Relaxed crystal structures

La2SiO4I2 (P21/c), relaxed in r2SCAN+D4:
{"group": "P2_1/c", "cell": {"a": 8.579, "b": 8.45, "c": 22.501, "beta": 91.9}, "sites": [["La", "4e", 0.1286, 0.066, 0.3444], ["La", "4e", 0.2475, 0.5697, 0.3149], ["La", "4e", 0.2524, 0.2011, 0.1852], ["La", "4e", 0.3715, 0.7061, 0.1558], ["Si", "4e", 0.042, 0.6753, 0.7386], ["Si", "4e", 0.4581, 0.5535, 0.7617], ["O", "4e", 0.0475, 0.7121, 0.8104], ["O", "4e", 0.1077, 0.0022, 0.2337], ["O", "4e", 0.1253, 0.6813, 0.2038], ["O", "4e", 0.1401, 0.1848, 0.7844], ["O", "4e", 0.3597, 0.044, 0.7154], ["O", "4e", 0.3749, 0.0897, 0.2965], ["O", "4e", 0.3927, 0.7311, 0.7667], ["O", "4e", 0.4522, 0.5168, 0.6899], ["I", "4e", 0.1259, 0.5457, 0.5814], ["I", "4e", 0.1636, 0.0466, 0.5709], ["I", "4e", 0.3375, 0.1813, 0.9291], ["I", "4e", 0.3727, 0.6846, 0.9193]]}

LaOI (P4/nmm), relaxed in r2SCAN+D4:
{"group": "P4/nmm", "origin": 2, "cell": {"a": 4.155, "c": 9.294}, "sites": [["La", "2c", 0.25, 0.25, 0.1276], ["O", "2a", 0.75, 0.25, 0], ["I", "2c", 0.25, 0.25, 0.6701]]}

BiO(IO3) (Pca21), relaxed in r2SCAN+rVV10:
{"group": "Pca2_1", "cell": {"a": 5.621, "b": 11.016, "c": 5.702}, "sites": [["Bi", "4a", -0.016, 0.1102, 0], ["I", "4a", 0.5021, 0.368, -0.0224], ["O", "4a", 0.2398, -0.001, 0.2359], ["O", "4a", 0.6177, 0.2189, 0.886], ["O", "4a", 0.7582, 0.4315, 0.1342], ["O", "4a", 0.3469, 0.2984, 0.2271]]}

Hg(IO3)2 (P21/c), relaxed in r2SCAN+D4:
{"group": "P2_1/c", "cell": {"a": 8.496, "b": 5.299, "c": 6.022, "beta": 102.7}, "sites": [["Hg", "2a", 0, 0, 0], ["I", "4e", 0.3121, 0.0065, 0.6172], ["O", "4e", 0.1293, 0.1728, 0.6567], ["O", "4e", 0.2071, 0.6779, 0.871], ["O", "4e", 0.4137, 0.2463, 0.4835]]}

Cd(IO3)2 (P21/c), relaxed in r2SCAN+D4:
{"group": "P2_1/c", "cell": {"a": 8.332, "b": 5.064, "c": 6.331, "beta": 92.8}, "sites": [["Cd", "2a", 0, 0, 0], ["I", "4e", 0.3116, -0.0004, 0.6574], ["O", "4e", 0.1273, 0.1788, 0.716], ["O", "4e", 0.2092, 0.7184, 0.9619], ["O", "4e", 0.4042, 0.2389, 0.4875]]}

LaBi2O4I (P4/mmm), relaxed in r2SCAN+D4:
{"group": "P4/mmm", "cell": {"a": 3.998, "c": 9.714}, "sites": [["La", "1a", 0, 0, 0], ["Bi", "2h", 0.5, 0.5, 0.2624], ["O", "4i", 0, 0.5, 0.1547], ["I", "1b", 0, 0, 0.5]]}

LaO(IO3) (Pca21), relaxed in r2SCAN+D4:
{"group": "Pca2_1", "cell": {"a": 5.768, "b": 11.079, "c": 5.834}, "sites": [["La", "4a", 0.9974, 0.1103, 0], ["I", "4a", 0.4994, 0.3677, 0.9831], ["O", "4a", 0.2449, 0.0061, 0.2483], ["O", "4a", 0.6342, 0.2292, 0.8811], ["O", "4a", 0.7288, 0.4391, 0.1486], ["O", "4a", 0.3384, 0.2875, 0.2098]]}

CeBiO3(IO3) (Pca21), relaxed in r2SCAN+D4:
{"group": "Pca2_1", "cell": {"a": 5.515, "b": 16.646, "c": 5.555}, "sites": [["Ce", "4a", 0.4949, 0.0803, 0.995], ["Bi", "4a", 0.9919, 0.2355, 0.0006], ["I", "4a", 0.5038, 0.4095, 0.9825], ["O", "4a", 0.2529, -0.001, 0.2448], ["O", "4a", 0.2452, 0.1603, 0.2477], ["O", "4a", 0.7576, 0.1626, 0.7394], ["O", "4a", 0.6234, 0.3114, 0.889], ["O", "4a", 0.7619, 0.4534, 0.1452], ["O", "4a", 0.349, 0.3618, 0.2398]]}

BiThO3(IO3) (Pca21), relaxed in r2SCAN+D4:
{"group": "Pca2_1", "cell": {"a": 5.61, "b": 16.683, "c": 5.646}, "sites": [["Th", "4a", 0.4959, 0.0835, 0.995], ["Bi", "4a", 0.9918, 0.2398, 0.0031], ["I", "4a", 0.5033, 0.4111, 0.9829], ["O", "4a", 0.2519, -0.0005, 0.2447], ["O", "4a", 0.2468, 0.166, 0.2461], ["O", "4a", 0.7554, 0.1667, 0.7419], ["O", "4a", 0.6254, 0.3142, 0.8883], ["O", "4a", 0.7531, 0.4555, 0.1454], ["O", "4a", 0.346, 0.363, 0.2314]]}

BiO(IO3) (P21/c), relaxed in r2SCAN+rVV10:
{"group": "P2_1/c", "cell": {"a": 11.132, "b": 5.627, "c": 5.688, "beta": 94.42}, "sites": [["Bi", "4e", 0.1091, 0.9885, 0.2713], ["I", "4e", 0.3647, 0.4988, 0.2915], ["O", "4e", -0.0004, 0.2541, 0.5071], ["O", "4e", 0.221, 0.6301, 0.1776], ["O", "4e", 0.4334, 0.7346, 0.4789], ["O", "4e", 0.2879, 0.3313, 0.5144]]}

BiO(IO3) (P21/c), relaxed in r2SCAN+D4:
{"group": "P2_1/c", "cell": {"a": 11.169, "b": 5.639, "c": 5.699, "beta": 94.57}, "sites": [["Bi", "4e", 0.1087, 0.9869, 0.2713], ["I", "4e", 0.3641, 0.4992, 0.2928], ["O", "4e", -0.0007, 0.2543, 0.5074], ["O", "4e", 0.2214, 0.6318, 0.1773], ["O", "4e", 0.4334, 0.7335, 0.4794], ["O", "4e", 0.2874, 0.3322, 0.514]]}

BiZrO3(IO3) (P21/c), relaxed in r2SCAN+rVV10:
{"group": "P2_1/c", "cell": {"a": 16.52, "b": 5.395, "c": 5.523, "beta": 95.51}, "sites": [["Zr", "4e", 0.0829, 0.0406, 0.1983], ["Bi", "4e", 0.2282, 0.9796, 0.7461], ["I", "4e", 0.4059, 0.499, 0.7788], ["O", "4e", 0.0144, 0.309, 0.3601], ["O", "4e", 0.1444, 0.7612, 0.4472], ["O", "4e", 0.1604, 0.2523, 0.4877], ["O", "4e", 0.3063, 0.6193, 0.6572], ["O", "4e", 0.4502, 0.7615, 0.9602], ["O", "4e", 0.3557, 0.3433, 0.0229]]}

BiTeIO6 (P21), relaxed in r2SCAN+rVV10:
{"group": "P2_1", "cell": {"a": 8.652, "b": 5.463, "c": 5.753, "beta": 102.43}, "sites": [["Bi", "2a", 0.0301, 0.01, 0.7505], ["I", "2a", 0.3192, 0.4739, 0.9127], ["Te", "2a", 0.3194, -0.0349, 0.3787], ["O", "2a", 0.1281, 0.6157, 0.9278], ["O", "2a", 0.1251, 0.8321, 0.4311], ["O", "2a", 0.4023, 0.6985, 0.7391], ["O", "2a", 0.4018, 0.7016, 0.2279], ["O", "2a", 0.2035, 0.2822, 0.6436], ["O", "2a", 0.2032, 0.1309, 0.0977]]}

BiThO3(IO3) (P21/c), relaxed in r2SCAN+D4:
{"group": "P2_1/c", "cell": {"a": 16.779, "b": 5.615, "c": 5.641, "beta": 93.08}, "sites": [["Th", "4e", 0.0831, 0.4967, 0.2633], ["Bi", "4e", 0.2388, 0.9936, 0.2968], ["I", "4e", 0.4093, 0.4993, 0.2964], ["O", "4e", -0.0004, 0.2502, 0.4981], ["O", "4e", 0.1653, 0.2468, 0.5279], ["O", "4e", 0.166, 0.7542, 0.0216], ["O", "4e", 0.3148, 0.6337, 0.1876], ["O", "4e", 0.4556, 0.7331, 0.4833], ["O", "4e", 0.3576, 0.3308, 0.5228]]}

BiThO3(IO3) (Pbca), relaxed in r2SCAN+D4:
{"group": "Pbca", "cell": {"a": 33.511, "b": 5.615, "c": 5.641}, "sites": [["Th", "8c", 0.2085, 0.4966, 0.3297], ["Bi", "8c", 0.1306, 0.9935, 0.3384], ["I", "8c", 0.0453, 0.4993, 0.311], ["O", "8c", 0.2502, 0.2519, 0.5796], ["O", "8c", 0.1674, 0.2465, 0.581], ["O", "8c", 0.167, 0.7545, 0.0752], ["O", "8c", 0.0926, 0.6337, 0.2172], ["O", "8c", 0.0222, 0.7332, 0.4904], ["O", "8c", 0.0712, 0.3309, 0.5458]]}

BiThO3(IO3) (Pca21), relaxed in r2SCAN+D4:
{"group": "Pca2_1", "cell": {"a": 5.607, "b": 33.389, "c": 5.643}, "sites": [["Bi", "4a", 0.9843, 0.0367, 0.0041], ["Bi", "4a", 0.4923, 0.2967, 0], ["Th", "4a", 0.9968, 0.3749, 0.9918], ["Th", "4a", 0.4989, 0.4583, 0.9916], ["I", "4a", 0.5027, 0.1225, 0.9819], ["I", "4a", 0.0036, 0.2111, 0.9802], ["O", "4a", 0.2397, -0.0007, 0.241], ["O", "4a", 0.6204, 0.0735, 0.8897], ["O", "4a", 0.7567, 0.1441, 0.1411], ["O", "4a", 0.3476, 0.0993, 0.2333], ["O", "4a", 0.255, 0.1892, 0.1418], ["O", "4a", 0.8464, 0.235, 0.2295], ["O", "4a", 0.1242, 0.2597, 0.8859], ["O", "4a", 0.7471, 0.3336, 0.243], ["O", "4a", 0.2551, 0.3333, 0.7387], ["O", "4a", 0.751, 0.4167, 0.2409], ["O", "4a", 0.2491, 0.4165, 0.7422], ["O", "4a", 0.2497, 0.5, 0.2416]]}

BiThO3(IO3) (Pc), relaxed in r2SCAN+D4:
{"group": "Pc", "cell": {"a": 8.479, "b": 5.436, "c": 6.119, "beta": 103.45}, "sites": [["Bi", "2a", 0.147, 0.7408, 0.074], ["Th", "2a", 0.8634, 0.7632, 0.4103], ["I", "2a", 0.4839, 0.2642, 0.1379], ["O", "2a", 0.0006, 0.0667, 0.2476], ["O", "2a", -0.103, 0.6149, 0.0696], ["O", "2a", 0.1512, 0.3738, -0.0581], ["O", "2a", 0.5705, 0.5457, 0.2841], ["O", "2a", 0.4028, 0.1196, 0.3541], ["O", "2a", 0.6769, 0.0987, 0.1654]]}

LaThO2(IO4) (Pc), relaxed in r2SCAN+D4:
{"group": "Pc", "cell": {"a": 8.91, "b": 5.723, "c": 5.741, "beta": 113.73}, "sites": [["La", "2a", 0.147, 0.7416, 0.074], ["Th", "2a", 0.8261, 0.7636, 0.366], ["I", "2a", 0.4845, 0.2302, 0.2412], ["O", "2a", -0.0096, -0.0032, 0.2329], ["O", "2a", -0.0395, 0.4944, 0.2018], ["O", "2a", 0.2972, 0.406, 0.0317], ["O", "2a", 0.5993, 0.4618, 0.4746], ["O", "2a", 0.3494, 0.0927, 0.3803], ["O", "2a", 0.6661, -0.0109, -0.0053]]}

BiThO3(IO3) (Pc), relaxed in r2SCAN+D4:
{"group": "Pc", "cell": {"a": 8.838, "b": 5.716, "c": 5.695, "beta": 113.4}, "sites": [["Bi", "2a", 0.147, 0.73, 0.074], ["Th", "2a", 0.8319, 0.7683, 0.3762], ["I", "2a", 0.4887, 0.2352, 0.2526], ["O", "2a", 0.9983, 1.0035, 0.2466], ["O", "2a", 0.9804, 0.4935, 0.2207], ["O", "2a", 0.3014, 0.4098, 0.0447], ["O", "2a", 0.6163, 0.4672, 0.4807], ["O", "2a", 0.3658, 0.1117, 0.4191], ["O", "2a", 0.6764, 0.9875, 1.0066]]}
